Relaxed structures from a DFT study of an O vacancy near the interface of amorphous HfO2 on amorphous InGaZnO4

They can include metastable forms and reference structures, such as a clean host or a free molecule. Learned potentials proposed many of the starting structures, and made any amorphous part.

A reaction's end (Ga20H2Hf40In20O159Zn20, charge +2), relaxed in r2SCAN:
261
Lattice="11 0 0 0 11 0 0 0 26.3517" pbc="T T T"
O 7.915 1.062 0.04
O 6.049 8.479 0.119
In 1.714 9.365 0.19
O 4.435 5.739 0.444
O 5.259 0.153 0.484
Ga 0.845 4.319 0.709
O 3.421 8.308 0.661
In 9.686 1.916 0.782
O 10.351 5.535 0.941
Zn 5.233 2.093 0.973
O 0.201 7.932 1.143
O 7.737 9.833 1.571
H 7.38 3.92 1.685
O 7.365 4.93 1.698
Zn 7.018 7.878 1.686
In 9.77 9.465 1.823
In 4.782 9.633 1.775
In 1.89 1.099 1.926
O 0.758 10.311 1.872
O 0.586 2.861 2.024
O 1.857 5.352 1.994
Zn 7.281 0.664 2.053
O 3.676 2.224 2.226
In 3.677 6.64 2.157
O 6.734 2.543 2.26
O 8.705 7.368 2.323
Ga 9.057 5.525 2.356
Ga 0.721 6.783 2.504
O 9.223 1.145 2.741
O 5.362 7.819 2.789
O 3.217 10.527 2.835
Zn 2.984 3.859 2.905
H 9.204 3.92 3.034
O 2.045 7.866 3.11
Zn 6.021 3.968 3.283
O 5.877 10.947 3.376
O 4.501 4.973 3.535
Ga 1.693 9.65 3.579
Zn 4.243 0.977 3.746
O 10.516 5.979 3.686
In 0.166 3.899 3.882
O 10.242 9.291 3.902
O 1.217 0.653 4.102
Zn 8.276 2.397 4.056
O 7.668 5.987 4.539
In 10.208 0.329 4.615
O 2.042 3.989 4.609
In 9.082 7.631 4.591
In 5.744 7.191 4.768
Ga 6.814 10.404 4.842
O 6.791 3.266 5.043
O 3.637 6.854 4.989
O 7.245 8.667 4.952
O 10.133 2.701 5.199
O 8.191 0.648 5.268
O 3.726 1.761 5.408
O 2.107 9.479 5.419
In 3.604 4.871 5.646
Ga 7.269 4.833 5.926
In 2.019 0.629 6.121
Zn 5.356 2.137 6.198
Ga 2.993 8.056 6.173
O 5.956 0.092 6.334
O 5.634 5.605 6.327
O 9.886 7.539 6.516
O 10.974 10.73 6.509
O 4.769 8.464 6.737
Zn 0.366 8.797 6.861
Ga 10.597 3.081 6.983
Ga 7.726 0.95 7.133
O 0.066 4.799 7.411
O 8.345 4.877 7.407
O 1.8 7.454 7.412
Ga 4.881 10.13 7.506
O 0.981 1.945 7.598
O 3.241 4.506 7.633
Ga 9.74 6.117 7.633
O 6.476 2.256 7.713
O 3.139 10.709 7.717
O 9.179 2.157 7.776
Zn 5.563 6.961 7.766
O 8.474 10.561 8.068
Zn 1.709 5.641 8.172
In 10.398 0.396 8.467
O 7.223 7.245 8.695
O 0.584 9.543 8.858
In 7.792 3.468 8.964
O 5.778 10.426 9.048
Zn 2.006 2.29 9.172
Ga 4.183 4.53 9.319
O 4.514 6.433 9.282
In 7.566 9.173 9.284
Ga 2.372 9.996 9.283
O 10.28 6.685 9.352
Zn 5.488 1.385 9.482
O 3.928 2.663 9.545
O 6.092 4.462 10.037
O 3.656 8.905 9.993
O 2.389 5.41 10.132
Ga 10.896 8.353 10.121
O 2.128 0.478 10.281
O 7.172 1.947 10.289
O 10.089 0.938 10.422
O 9.054 3.97 10.572
In 6.335 6.58 10.583
Ga 3.16 7.149 10.573
O 9.264 9.04 10.627
Ga 9.637 5.697 10.8
O 1.339 2.768 10.949
O 1.408 7.922 11.088
O 6.474 8.756 11.092
Ga 4.916 9.831 11.129
O 5.041 0.658 11.323
In 8.312 0.636 11.377
Zn 0.642 0.603 11.581
In 3.371 1.833 11.581
O 8.185 6.431 11.633
Zn 6.732 3.311 11.732
Ga 1.701 4.413 11.665
O 10.999 5.219 11.926
O 4.545 6.739 11.897
O 3.509 3.917 12.116
In 9.856 3.222 12.449
In 8.582 8.438 12.584
O 0.259 9.931 12.558
O 4.211 9.389 12.789
O 7.924 2.159 12.888
Ga 4.46 5.218 12.901
Ga 1.056 8.319 12.982
O 8.036 10.488 13.031
O 10.767 1.545 13.198
O 6.187 4.523 13.158
O 2.622 0.988 13.319
O 2.011 6.675 13.447
O 10.389 7.475 13.375
Zn 5.508 8.232 13.49
O 1.184 3.905 13.588
Zn 7.764 5.78 13.731
O 7.207 7.606 13.854
O 9.383 4.588 13.993
Zn 10.277 10.702 13.964
Hf 0.218 5.712 14.137
Zn 3.275 10.307 14.159
Hf 1.425 2.109 14.464
Hf 7.414 0.954 14.622
O 4.252 5.495 14.727
O 1.845 8.842 14.74
O 5.65 2.244 15.054
Hf 2.987 7.115 15.268
O 4.704 8.199 15.321
Hf 5.674 4.22 15.395
O 8.963 10.863 15.386
O 0.665 0.3 15.513
O 8.425 2.345 15.712
O 7.34 5.198 15.702
O 6.082 10.82 15.721
O 2.877 2.601 15.836
O 1.643 5.637 15.831
O 0.087 2.784 15.923
O 10.191 6.003 15.92
O 3.342 10.716 16.062
Hf 9.188 4.25 16.202
Hf 4.519 1.249 16.507
Hf 9.997 1.146 16.561
Hf 1.306 9.721 16.706
Hf 5.835 9.029 16.763
O 7.515 8.043 16.912
O 2.401 7.837 17.136
O 10.806 8.248 17.125
O 5.372 4.266 17.329
Hf 0.602 6.399 17.443
Hf 1.762 3.339 17.468
O 10.888 4.325 17.647
O 10.469 10.592 17.824
O 5.088 7.394 17.907
O 5.846 1.46 18.024
O 8.31 4.603 17.979
Hf 6.747 6.092 18.12
Hf 9.039 8.745 18.114
O 9.332 1.991 18.28
O 3.465 2.261 18.252
O 2.243 10.237 18.354
O 5.096 9.912 18.52
O 2.119 5.12 18.552
O 7.958 10.395 18.559
O 1.026 1.96 18.653
Hf 3.547 8.478 18.992
Hf 5.204 3.208 19.128
O 8.121 7.166 19.17
Hf 9.827 3.797 19.302
O 10.601 6.091 19.323
Hf 9.649 0.438 19.612
Hf 6.299 0.243 19.72
Hf 2.554 0.83 19.652
O 5.848 5.274 19.688
O 1.673 7.741 19.684
O 9.983 8.839 19.97
O 6.837 2.497 20.136
O 4.554 1.27 20.363
Hf 1.396 5.731 20.369
O 0.478 0.153 20.607
O 8.665 4.801 20.583
O 2.975 9.911 20.617
O 9.672 2.208 20.737
O 0.441 4.001 20.731
O 4.27 7.59 20.651
O 4.144 3.833 20.772
O 8.103 0.166 20.915
Hf 9.272 6.739 20.878
Hf 0.805 9.098 21.01
O 2.265 1.963 21.369
O 5.971 9.922 21.439
Hf 4.678 5.715 21.557
Hf 7.52 3.536 21.687
Hf 0.37 2.196 21.829
O 0.173 6.994 21.757
O 7.874 7.833 21.837
O 2.561 5.922 21.99
Hf 4.167 9.229 22.233
Hf 4.11 2.334 22.284
O 6.513 5.21 22.271
Hf 7.869 9.784 22.37
O 10.063 9.499 22.541
O 2.068 8.673 22.612
O 4.039 0.231 22.835
O 6.147 2.425 22.854
O 8.96 5.688 22.929
O 5.073 7.412 23.09
O 8.711 2.863 23.197
O 4.149 4.281 23.211
O 0.607 0.778 23.439
Hf 1.529 6.939 23.435
O 0.42 3.355 23.5
Hf 7.238 6.743 23.52
O 8.535 0.083 24.019
O 7.239 8.769 24.112
O 3.229 2.11 24.266
Hf 9.715 4.358 24.267
Hf 10.412 10.352 24.304
O 6.146 0.303 24.546
Hf 7.274 2.043 24.543
O 3.946 9.3 24.527
O 0.098 5.968 24.634
O 2.959 6.353 24.722
O 5.856 5.851 24.845
Hf 4.156 0.271 24.851
O 0.61 8.585 24.893
Hf 1.243 2.039 24.956
Hf 4.022 4.364 25.168
O 8.41 6.435 25.346
Hf 4.574 7.452 25.285
O 8.209 3.66 25.51
O 5.54 3.012 25.655
Hf 7.308 10.047 25.745
O 10.901 0.686 25.918
O 10.732 3.271 25.908
Hf 10.15 7.221 25.872
O 9.319 9.223 25.91
O 2.26 3.676 26.034
Zn 7.006 5.072 26.131
O 2.448 0.415 26.168

A reaction's end (Ga20H2Hf40In20O159Zn20, charge +2), relaxed in r2SCAN:
261
Lattice="11 0 0 0 11 0 0 0 26.3517" pbc="T T T"
O 7.868 1.02 0.069
O 6.081 8.398 0.158
In 1.743 9.328 0.203
O 5.209 0.084 0.463
O 4.412 5.719 0.459
In 9.632 1.995 0.736
Ga 0.881 4.304 0.727
O 3.447 8.272 0.676
Zn 5.002 1.989 0.89
O 10.376 5.549 0.951
O 0.251 7.911 1.106
H 7.096 2.98 1.28
O 7.714 9.818 1.573
O 7.248 5.441 1.741
Zn 6.995 7.546 1.674
In 9.739 9.416 1.823
In 4.837 9.583 1.802
In 1.813 1.071 1.915
O 0.727 10.283 1.857
Zn 7.294 0.659 2.05
O 6.587 2.639 2.033
O 0.539 2.857 2.026
O 1.862 5.309 2.033
O 3.596 2.16 2.213
In 3.675 6.62 2.205
Ga 9.039 5.564 2.332
O 8.812 7.468 2.382
Ga 0.702 6.749 2.478
O 9.142 1.264 2.739
O 5.368 7.807 2.83
O 3.206 10.463 2.824
Zn 3.069 3.824 2.93
H 9.056 3.966 2.964
Zn 6.281 4.347 3.071
O 2.011 7.828 3.128
O 5.894 0.043 3.361
O 4.545 4.95 3.511
Ga 1.653 9.617 3.573
Zn 4.171 0.925 3.74
O 10.516 5.936 3.685
In 0.247 3.929 3.874
O 10.299 9.335 3.916
O 1.216 0.668 4.084
Zn 8.373 2.503 4.124
In 10.211 0.359 4.601
O 2.109 3.954 4.629
O 7.646 6.063 4.563
In 9.098 7.677 4.589
In 5.76 7.275 4.827
Ga 6.84 10.472 4.817
O 6.8 3.351 4.894
O 3.656 6.857 4.984
O 7.275 8.742 4.963
O 10.17 2.757 5.184
O 8.214 0.707 5.274
O 3.737 1.732 5.403
O 2.085 9.477 5.418
In 3.669 4.871 5.634
Ga 7.267 4.853 5.907
In 2.018 0.642 6.116
Zn 5.4 2.168 6.101
Ga 2.99 8.057 6.16
O 5.971 0.129 6.316
O 5.644 5.621 6.347
O 9.906 7.566 6.508
O 10.978 10.77 6.504
O 4.781 8.483 6.712
Zn 0.384 8.829 6.847
Ga 10.62 3.111 6.984
Ga 7.738 0.981 7.136
O 0.086 4.828 7.406
O 8.363 4.894 7.377
O 1.817 7.476 7.424
Ga 4.889 10.161 7.474
O 0.999 1.971 7.594
O 6.502 2.326 7.636
O 3.265 4.525 7.626
Ga 9.754 6.139 7.619
O 3.141 10.709 7.703
O 9.202 2.186 7.77
Zn 5.56 6.981 7.777
O 8.482 10.594 8.073
Zn 1.735 5.656 8.16
In 10.409 0.423 8.468
O 7.224 7.267 8.691
In 7.796 3.498 8.943
O 0.588 9.562 8.85
O 5.782 10.454 9.017
Zn 2.02 2.3 9.171
Ga 4.194 4.543 9.311
O 4.517 6.451 9.288
O 10.276 6.702 9.346
In 7.566 9.197 9.275
Ga 2.381 10.003 9.274
Zn 5.485 1.397 9.47
O 3.941 2.673 9.543
O 6.099 4.48 10.028
O 3.661 8.918 9.999
O 2.399 5.417 10.131
Ga 10.897 8.369 10.11
O 7.176 1.956 10.249
O 2.137 0.485 10.275
O 10.093 0.958 10.426
O 9.044 3.985 10.566
In 6.34 6.6 10.584
Ga 3.163 7.159 10.575
O 9.266 9.058 10.62
Ga 9.641 5.709 10.794
O 1.349 2.773 10.948
O 1.408 7.93 11.081
O 6.475 8.778 11.081
Ga 4.913 9.841 11.139
O 5.052 0.668 11.319
In 8.305 0.647 11.362
Zn 0.648 0.608 11.578
In 3.379 1.839 11.585
O 8.191 6.448 11.627
Zn 6.745 3.327 11.712
Ga 1.709 4.42 11.663
O 0.001 5.218 11.918
O 4.552 6.751 11.9
O 3.515 3.923 12.116
In 9.86 3.224 12.437
In 8.589 8.451 12.579
O 0.262 9.936 12.556
O 4.216 9.4 12.798
O 7.923 2.167 12.871
Ga 4.469 5.223 12.898
Ga 1.058 8.322 12.978
O 8.041 10.5 13.023
O 6.195 4.529 13.15
O 10.771 1.552 13.197
O 2.623 0.991 13.318
O 2.013 6.678 13.439
O 10.391 7.478 13.37
Zn 5.512 8.237 13.495
O 1.19 3.909 13.588
Zn 7.766 5.786 13.729
O 7.214 7.615 13.848
O 9.386 4.588 13.986
Zn 10.283 10.711 13.963
Hf 0.219 5.713 14.133
Zn 3.272 10.312 14.166
Hf 1.425 2.113 14.464
Hf 7.418 0.953 14.618
O 4.254 5.493 14.724
O 1.845 8.842 14.739
O 5.654 2.24 15.05
Hf 2.988 7.113 15.263
O 4.706 8.195 15.322
Hf 5.675 4.217 15.393
O 8.967 10.864 15.385
O 0.666 0.296 15.521
O 8.429 2.34 15.716
O 7.342 5.195 15.693
O 6.092 10.816 15.72
O 2.878 2.598 15.839
O 1.641 5.64 15.823
O 0.088 2.775 15.926
O 10.193 6 15.916
O 3.351 10.713 16.068
Hf 9.189 4.249 16.195
Hf 4.525 1.248 16.508
Hf 9.998 1.139 16.573
Hf 1.301 9.711 16.708
Hf 5.836 9.025 16.765
O 7.516 8.042 16.92
O 2.402 7.83 17.133
O 10.806 8.24 17.133
O 5.379 4.246 17.328
Hf 0.603 6.389 17.441
Hf 1.761 3.324 17.473
O 10.886 4.316 17.646
O 10.46 10.582 17.836
O 5.088 7.38 17.902
O 5.847 1.44 18.031
O 8.309 4.596 17.971
Hf 6.745 6.084 18.128
Hf 9.04 8.736 18.127
O 9.333 1.979 18.303
O 3.468 2.249 18.257
O 2.24 10.222 18.353
O 2.119 5.111 18.546
O 5.098 9.892 18.527
O 7.96 10.386 18.579
O 1.026 1.941 18.651
Hf 3.545 8.462 18.989
Hf 5.211 3.188 19.132
O 8.118 7.155 19.18
Hf 9.818 3.791 19.301
O 10.595 6.075 19.325
Hf 9.637 0.427 19.633
Hf 6.298 0.221 19.736
Hf 2.555 0.812 19.654
O 5.839 5.262 19.689
O 1.67 7.724 19.679
O 9.985 8.825 19.981
O 6.837 2.467 20.147
O 4.551 1.241 20.366
Hf 1.397 5.718 20.365
O 0.47 0.143 20.612
O 8.642 4.78 20.572
O 2.976 9.886 20.611
O 0.443 3.982 20.711
O 4.269 7.567 20.652
O 9.636 2.213 20.785
O 4.152 3.802 20.776
O 8.101 0.141 20.942
Hf 9.274 6.71 20.887
Hf 0.806 9.081 21.011
O 2.265 1.946 21.368
O 5.976 9.887 21.446
Hf 4.692 5.683 21.56
Hf 7.549 3.483 21.705
Hf 0.372 2.194 21.831
O 0.182 6.979 21.756
O 7.879 7.803 21.852
O 2.57 5.891 21.982
Hf 4.175 9.177 22.223
Hf 4.114 2.303 22.284
O 6.526 5.154 22.276
Hf 7.867 9.753 22.398
O 2.077 8.649 22.604
O 10.056 9.488 22.559
O 4.03 0.182 22.82
O 6.147 2.371 22.852
O 8.983 5.649 22.903
O 5.097 7.35 23.088
O 4.16 4.252 23.213
O 8.656 2.888 23.314
O 0.6 0.768 23.437
Hf 1.552 6.914 23.427
O 0.386 3.35 23.495
Hf 7.248 6.688 23.519
O 8.523 0.051 24.045
O 7.247 8.706 24.14
O 3.219 2.068 24.25
Hf 9.69 4.376 24.336
Hf 10.411 10.35 24.317
O 3.952 9.235 24.519
O 6.132 0.248 24.551
Hf 7.223 1.999 24.586
O 0.129 5.956 24.624
O 2.983 6.317 24.713
Hf 4.13 0.207 24.824
Hf 1.237 2.038 24.946
O 5.894 5.799 24.884
O 0.622 8.585 24.885
Hf 4.03 4.356 25.17
O 8.49 6.293 25.305
Hf 4.6 7.41 25.312
O 5.523 2.958 25.648
O 8.239 3.554 25.717
Hf 7.3 9.988 25.781
O 10.86 0.728 25.918
O 10.78 3.31 25.898
Hf 10.185 7.218 25.851
O 9.315 9.18 25.91
O 2.42 0.383 26.144
O 2.296 3.639 26.055
Zn 7.036 5.034 26.22

A reaction's end (Ga20H2Hf40In20O159Zn20, charge +2), relaxed in r2SCAN under constraints:
261
Lattice="11 0 0 0 11 0 0 0 26.3517" pbc="T T T"
O 7.972 1.081 0.031
O 6.048 8.47 0.135
In 1.714 9.378 0.199
O 5.277 0.188 0.544
O 4.389 5.756 0.473
Ga 0.813 4.273 0.698
O 3.411 8.316 0.694
In 9.773 1.782 0.823
O 10.333 5.546 0.814
Zn 5.245 2.124 1.054
O 0.175 7.912 1.128
O 7.719 9.85 1.524
Zn 6.913 7.528 1.595
O 7.249 5.425 1.69
In 4.825 9.623 1.8
In 9.726 9.454 1.852
O 0.733 10.297 1.883
Zn 7.243 0.656 1.993
In 1.919 1.054 1.959
O 0.535 2.804 2.013
H 8.372 3.372 2.036
O 1.817 5.286 1.991
H 9.134 3.565 2.111
Ga 9.006 5.748 2.114
In 3.626 6.656 2.194
O 3.674 2.187 2.266
O 6.796 2.57 2.357
O 8.719 7.553 2.397
Ga 0.661 6.7 2.453
O 9.2 1.064 2.787
O 5.339 7.813 2.806
Zn 3.091 3.868 2.897
O 3.193 10.454 2.878
Zn 6.259 4.297 3.048
O 1.939 7.779 3.153
O 5.876 10.95 3.399
O 4.568 4.998 3.508
O 10.368 5.721 3.495
Ga 1.611 9.588 3.586
Zn 4.215 0.928 3.789
In 0.255 3.787 3.889
O 10.305 9.276 3.939
O 1.193 0.704 4.112
Zn 7.997 2.207 4.084
O 7.623 5.974 4.529
In 10.185 0.336 4.616
O 2.113 3.993 4.586
In 9.028 7.645 4.593
In 5.714 7.185 4.776
Ga 6.77 10.375 4.875
O 3.613 6.842 4.988
O 7.213 8.65 5.026
O 6.705 3.289 5.059
O 10.033 2.752 5.152
O 8.16 0.602 5.31
O 3.699 1.726 5.437
O 2.047 9.456 5.424
In 3.662 4.856 5.644
Ga 7.246 4.821 5.929
In 1.989 0.621 6.127
Zn 5.338 2.166 6.184
Ga 2.961 8.041 6.174
O 5.92 0.092 6.354
O 5.627 5.626 6.353
O 9.892 7.507 6.474
O 10.941 10.741 6.51
O 4.73 8.468 6.738
Zn 0.348 8.802 6.837
Ga 10.536 3.087 6.956
Ga 7.675 0.933 7.168
O 0.05 4.794 7.384
O 8.331 4.872 7.406
O 1.772 7.447 7.419
Ga 4.84 10.13 7.52
O 0.936 1.963 7.579
O 3.239 4.504 7.624
Ga 9.727 6.108 7.623
O 6.436 2.251 7.733
O 3.096 10.695 7.72
O 9.14 2.152 7.764
Zn 5.544 6.985 7.779
O 8.451 10.558 8.093
Zn 1.698 5.628 8.151
In 10.375 0.405 8.468
O 7.208 7.243 8.702
O 0.551 9.541 8.848
In 7.764 3.469 8.968
O 5.752 10.421 9.054
Zn 1.971 2.298 9.156
Ga 4.164 4.53 9.318
O 4.497 6.435 9.286
O 10.255 6.685 9.339
In 7.544 9.168 9.302
Ga 2.336 9.987 9.289
Zn 5.463 1.389 9.482
O 3.895 2.662 9.538
O 6.07 4.458 10.038
O 3.631 8.906 9.993
O 2.371 5.408 10.119
Ga 10.873 8.349 10.113
O 2.094 0.482 10.269
O 7.15 1.945 10.296
O 10.065 0.946 10.424
O 9.046 3.968 10.559
In 6.318 6.573 10.59
Ga 3.143 7.146 10.568
O 9.248 9.036 10.638
Ga 9.622 5.696 10.794
O 1.313 2.773 10.941
O 1.389 7.923 11.076
O 6.449 8.75 11.098
Ga 4.894 9.832 11.126
O 5.014 0.66 11.319
In 8.291 0.63 11.379
Zn 0.62 0.61 11.578
In 3.344 1.835 11.568
O 8.174 6.428 11.634
Zn 6.707 3.298 11.739
Ga 1.688 4.417 11.655
O 10.987 5.223 11.919
O 4.528 6.737 11.897
O 3.497 3.92 12.101
In 9.848 3.219 12.437
In 8.578 8.439 12.596
O 0.252 9.934 12.551
O 4.198 9.389 12.79
O 7.919 2.158 12.887
Ga 4.443 5.215 12.903
Ga 1.054 8.323 12.975
O 8 10.484 13.03
O 10.768 1.552 13.201
O 6.172 4.518 13.155
O 2.618 0.994 13.316
O 2.009 6.683 13.435
O 10.386 7.481 13.375
Zn 5.504 8.235 13.482
O 1.189 3.913 13.582
Zn 7.756 5.771 13.722
O 7.199 7.6 13.856
O 9.385 4.585 13.985
Zn 10.301 10.703 13.974
Hf 0.216 5.716 14.128
Zn 3.272 10.318 14.158
Hf 1.431 2.121 14.463
Hf 7.415 0.949 14.62
O 4.247 5.497 14.728
O 1.845 8.85 14.734
O 5.652 2.244 15.067
Hf 2.988 7.128 15.259
O 4.712 8.201 15.322
Hf 5.668 4.222 15.401
O 8.969 10.856 15.375
O 0.676 0.303 15.508
O 8.433 2.339 15.704
O 7.344 5.187 15.685
O 6.089 10.822 15.732
O 2.886 2.6 15.843
O 1.646 5.65 15.816
O 0.093 2.781 15.924
O 10.193 6.002 15.912
O 3.348 10.721 16.062
Hf 9.192 4.247 16.19
Hf 4.532 1.246 16.523
Hf 10.001 1.142 16.551
Hf 1.323 9.729 16.712
Hf 5.851 9.024 16.761
O 7.527 8.03 16.914
O 2.413 7.845 17.132
O 10.817 8.251 17.116
O 5.388 4.279 17.34
Hf 0.607 6.402 17.427
Hf 1.777 3.336 17.475
O 10.903 4.327 17.641
O 10.495 10.595 17.815
O 5.103 7.402 17.914
O 5.875 1.473 18.036
O 8.32 4.604 17.966
Hf 6.761 6.097 18.125
Hf 9.054 8.744 18.111
O 9.343 1.984 18.269
O 3.487 2.262 18.262
O 2.261 10.248 18.362
O 2.135 5.122 18.542
O 5.116 9.925 18.513
O 7.977 10.395 18.545
O 1.044 1.974 18.676
Hf 3.57 8.49 18.999
Hf 5.231 3.215 19.142
O 8.137 7.173 19.178
Hf 9.841 3.785 19.286
O 10.618 6.107 19.311
Hf 9.682 0.43 19.61
Hf 6.326 0.249 19.716
Hf 2.577 0.837 19.673
O 5.863 5.29 19.699
O 1.701 7.751 19.685
O 10.003 8.864 19.96
O 6.863 2.52 20.163
O 4.585 1.274 20.378
Hf 1.411 5.739 20.352
O 8.673 4.8 20.55
O 0.513 0.154 20.607
O 3.012 9.923 20.621
O 9.712 2.2 20.711
O 0.446 4.019 20.732
O 4.298 7.604 20.66
O 4.178 3.831 20.788
O 8.128 0.157 20.906
Hf 9.286 6.724 20.878
Hf 0.825 9.102 21.002
O 2.293 1.974 21.394
O 5.995 9.921 21.44
Hf 4.704 5.724 21.561
Hf 7.562 3.561 21.709
O 0.192 6.999 21.745
Hf 0.389 2.222 21.834
O 7.899 7.812 21.855
O 2.587 5.914 21.969
Hf 4.192 9.232 22.247
Hf 4.149 2.337 22.302
O 6.524 5.209 22.295
Hf 7.882 9.761 22.354
O 10.084 9.488 22.53
O 2.099 8.677 22.598
O 4.073 0.238 22.863
O 6.203 2.433 22.893
O 8.963 5.635 22.891
O 8.825 2.826 23.15
O 5.078 7.406 23.11
O 4.17 4.277 23.224
O 0.634 0.783 23.426
Hf 1.57 6.934 23.404
O 0.48 3.366 23.513
Hf 7.253 6.724 23.567
O 8.558 0.113 23.985
O 7.248 8.781 24.109
O 3.282 2.122 24.31
Hf 9.735 4.375 24.264
Hf 10.438 10.356 24.276
Hf 7.414 1.978 24.489
O 3.965 9.302 24.548
O 6.171 0.322 24.602
O 0.134 5.976 24.57
O 2.967 6.337 24.723
Hf 4.186 0.267 24.883
Hf 1.269 2.033 24.948
O 5.887 5.876 24.91
O 0.654 8.613 24.864
Hf 3.981 4.374 25.178
O 8.477 6.478 25.285
Hf 4.579 7.444 25.308
O 8.167 3.694 25.393
O 5.533 3.142 25.812
Hf 10.197 7.27 25.778
Hf 7.331 10.021 25.765
O 10.967 0.636 25.902
O 10.708 3.215 25.906
O 9.346 9.252 25.871
O 2.239 3.663 26.042
O 2.483 0.411 26.201
Zn 6.815 4.793 26.233
